Relaxed structures: Pnnm OsP2(101) on Pnma SrZrO3(010)

1 cell of OsP2(101) on 1 of SrZrO3(010), with [10-1] along [001]; the film is strained by −1.2% and −1.5% in the plane and +0.2% along its normal. The learned potential PET-MAD placed the film on the substrate, for up to three pairs of terminations. DFT then relaxed up to 6 Å on each side of the interface, with the rest of the substrate held and the rest of the film rigid, and the same atoms of each slab alone.

The interface (30 O, 18 Os, 36 P, 10 Sr and 10 Zr atoms), relaxed in r2SCAN+rVV10:
104
Lattice="5.782 0 0 0 5.8258 0 0 0 56" pbc="T T F"
O 3.272 2.736 7.256
O 5.402 5.648 7.255
Sr 3.007 0.238 7.399
Sr 5.671 3.154 7.404
O 1.163 1.737 9.002
O 1.73 4.651 9.001
Zr 0.014 0.02 9.255
Zr 2.879 2.931 9.256
O 4.058 1.171 9.556
O 4.616 4.085 9.557
O 0.414 0.118 11.352
Sr 5.761 2.729 11.367
O 2.478 3.032 11.352
Sr 2.914 5.641 11.366
O 4.118 1.238 13.077
O 4.555 4.151 13.077
Zr 0 0 13.39
Zr 2.891 2.913 13.39
O 1.227 1.675 13.703
O 1.664 4.588 13.703
Sr 2.855 0.178 15.441
O 3.312 2.806 15.441
Sr 0.036 3.091 15.441
O 5.361 5.718 15.441
O 1.227 1.675 17.179
O 1.664 4.588 17.179
Zr 0 0 17.492
Zr 2.891 2.913 17.492
O 4.118 1.238 17.805
O 4.555 4.151 17.805
O 0.42 0.107 19.543
Sr 5.746 2.735 19.543
O 2.47 3.02 19.543
Sr 2.927 5.648 19.543
O 4.126 1.248 21.275
O 4.544 4.168 21.267
Zr 0.001 0.006 21.598
Zr 2.887 2.918 21.579
O 1.233 1.673 21.899
O 1.652 4.585 21.876
Sr 2.878 0.17 23.606
O 3.344 2.845 23.618
Sr 0.019 3.119 23.611
O 5.34 5.69 23.673
O 1.329 1.573 25.104
O 1.591 4.513 25.157
Zr 2.795 2.929 25.6
Zr 0.075 0.117 25.687
O 4.155 1.264 25.857
O 4.584 4.122 25.988
P 4.825 3.758 27.63
P 1.887 2.308 27.98
Os 4.104 1.586 28.09
Os 1.187 4.428 28.22
P 0.46 0.775 28.51
P 3.361 5.223 28.471
P 3.359 2.326 30.209
P 0.456 3.765 30.278
Os 5.527 1.569 30.681
Os 2.673 4.506 30.668
P 1.954 0.852 31.095
P 4.838 5.244 31.109
P 4.804 2.311 32.807
P 1.906 3.764 32.804
Os 1.209 1.579 33.227
Os 4.096 4.495 33.228
P 3.399 0.858 33.647
P 0.508 5.217 33.65
P 0.463 2.311 35.353
P 3.347 3.764 35.351
Os 2.65 1.579 35.773
Os 5.537 4.495 35.775
P 4.84 0.858 36.194
P 1.949 5.217 36.197
P 1.903 2.311 37.899
P 4.788 3.764 37.897
Os 4.091 1.579 38.32
Os 1.196 4.495 38.321
P 0.499 0.858 38.74
P 3.39 5.217 38.743
P 3.344 2.311 40.446
P 0.447 3.764 40.443
Os 5.532 1.579 40.866
Os 2.637 4.495 40.867
P 1.94 0.858 41.286
P 4.83 5.217 41.289
P 4.785 2.311 42.992
P 1.888 3.764 42.99
Os 1.191 1.579 43.413
Os 4.078 4.495 43.414
P 3.381 0.858 43.833
P 0.489 5.217 43.836
P 0.446 2.321 45.523
P 3.331 3.755 45.521
Os 2.618 1.589 45.921
Os 5.505 4.487 45.923
P 4.816 0.847 46.347
P 1.923 5.231 46.346
P 1.987 2.337 48.267
P 4.876 3.746 48.267
Os 4.163 1.521 48.372
Os 1.271 4.563 48.371
P 0.501 0.831 48.807
P 3.395 5.252 48.803

The strained slab of Pnnm OsP2(101) alone (18 Os and 36 P atoms), relaxed in r2SCAN+rVV10:
54
Lattice="5.782 0 0 0 5.8258 0 0 0 34.56" pbc="T T F"
P 1.784 2.384 6.724
P 4.674 3.797 6.724
Os 3.908 1.705 7.158
Os 1.016 4.476 7.158
P 0.307 0.873 7.382
P 3.198 5.308 7.383
P 3.284 2.385 9.222
P 0.392 3.796 9.222
Os 5.482 1.618 9.643
Os 2.59 4.563 9.643
P 1.879 0.9 10.056
P 4.769 5.281 10.057
P 4.731 2.364 11.767
P 1.834 3.817 11.765
Os 1.137 1.632 12.188
Os 4.024 4.549 12.189
P 3.327 0.911 12.608
P 0.436 5.27 12.611
P 0.39 2.364 14.313
P 3.275 3.817 14.311
Os 2.578 1.632 14.734
Os 5.465 4.549 14.735
P 4.768 0.911 15.154
P 1.876 5.27 15.157
P 1.831 2.364 16.86
P 4.716 3.817 16.858
Os 4.019 1.632 17.28
Os 1.124 4.549 17.281
P 0.427 0.911 17.701
P 3.317 5.27 17.703
P 3.272 2.364 19.406
P 0.374 3.817 19.404
Os 5.459 1.632 19.827
Os 2.564 4.549 19.828
P 1.867 0.911 20.247
P 4.758 5.27 20.25
P 4.713 2.364 21.953
P 1.815 3.817 21.95
Os 1.118 1.632 22.373
Os 4.005 4.549 22.374
P 3.308 0.911 22.793
P 0.417 5.27 22.796
P 0.373 2.374 24.484
P 3.259 3.808 24.482
Os 2.545 1.642 24.881
Os 5.432 4.54 24.883
P 4.743 0.9 25.308
P 1.851 5.284 25.306
P 1.915 2.39 27.228
P 4.803 3.8 27.228
Os 4.091 1.574 27.332
Os 1.198 4.616 27.331
P 0.429 0.885 27.768
P 3.322 5.305 27.763

The interface (30 O, 18 Os, 36 P, 10 Sr and 10 Zr atoms), relaxed in r2SCAN+rVV10:
104
Lattice="5.782 0 0 0 5.8258 0 0 0 56" pbc="T T F"
O 4.189 1.306 7.02
O 4.484 4.22 7.014
Zr 5.714 0.023 7.292
Zr 2.957 2.938 7.292
O 1.35 1.535 7.515
O 1.542 4.449 7.517
Sr 2.829 0.134 9.136
Sr 0.061 3.045 9.134
O 3.302 2.832 9.246
O 5.373 5.742 9.245
O 1.225 1.672 10.972
O 1.665 4.585 10.973
Zr 2.884 2.901 11.304
Zr 0.005 5.813 11.304
O 4.118 1.238 11.603
O 4.555 4.151 11.603
O 0.42 0.107 13.341
Sr 5.746 2.735 13.341
O 2.47 3.02 13.341
Sr 2.927 5.648 13.341
O 4.118 1.238 15.079
O 4.555 4.151 15.079
Zr 0 0 15.391
Zr 2.891 2.913 15.391
O 1.227 1.675 15.704
O 1.664 4.588 15.704
Sr 2.855 0.178 17.442
O 3.312 2.806 17.442
Sr 0.036 3.091 17.442
O 5.361 5.718 17.442
O 1.227 1.675 19.18
O 1.664 4.588 19.18
Zr 0 0 19.493
Zr 2.891 2.913 19.493
O 4.118 1.238 19.806
O 4.555 4.151 19.806
O 0.418 0.128 21.514
Sr 5.738 2.735 21.521
O 2.466 3.021 21.562
Sr 2.917 5.682 21.556
O 4.119 1.309 23.342
O 4.557 4.136 23.257
Zr 0.002 0.039 23.635
Zr 2.867 2.962 23.559
O 1.248 1.718 23.892
O 1.716 4.64 23.877
Sr 5.772 3.17 25.464
O 5.314 5.634 25.506
Sr 2.942 0.22 25.626
O 3.101 2.899 25.902
P 3.218 3.026 27.607
P 0.345 4.475 28.182
Os 5.309 2.333 28.44
Os 2.462 5.067 28.529
P 1.708 1.496 28.595
P 4.606 0.13 28.676
P 4.761 3.005 30.526
P 1.87 4.408 30.602
Os 1.183 2.238 30.973
Os 4.075 5.176 30.96
P 0.457 0.083 31.382
P 3.349 1.512 31.358
P 0.434 2.986 33.085
P 3.318 4.44 33.082
Os 2.622 2.255 33.505
Os 5.508 5.171 33.506
P 1.92 0.066 33.928
P 4.811 1.534 33.925
P 1.875 2.986 35.631
P 4.759 4.44 35.629
Os 4.062 2.255 36.051
Os 1.167 5.171 36.052
P 3.361 0.066 36.475
P 0.47 1.534 36.472
P 3.316 2.986 38.177
P 0.418 4.44 38.175
Os 5.503 2.255 38.598
Os 2.608 5.171 38.599
P 4.802 0.066 39.021
P 1.911 1.534 39.018
P 4.756 2.986 40.724
P 1.859 4.44 40.721
Os 1.162 2.255 41.144
Os 4.049 5.171 41.145
P 0.461 0.066 41.567
P 3.352 1.534 41.564
P 0.415 2.986 43.27
P 3.3 4.44 43.268
Os 2.603 2.255 43.69
Os 5.49 5.171 43.691
P 1.901 0.066 44.114
P 4.793 1.534 44.111
P 1.858 2.996 45.801
P 4.744 4.431 45.799
Os 4.03 2.264 46.199
Os 1.135 5.163 46.201
P 3.335 0.08 46.624
P 0.446 1.522 46.625
P 3.399 3.013 48.545
P 0.506 4.422 48.545
Os 5.575 2.196 48.65
Os 2.683 5.239 48.649
P 4.807 0.102 49.081
P 1.913 1.507 49.085
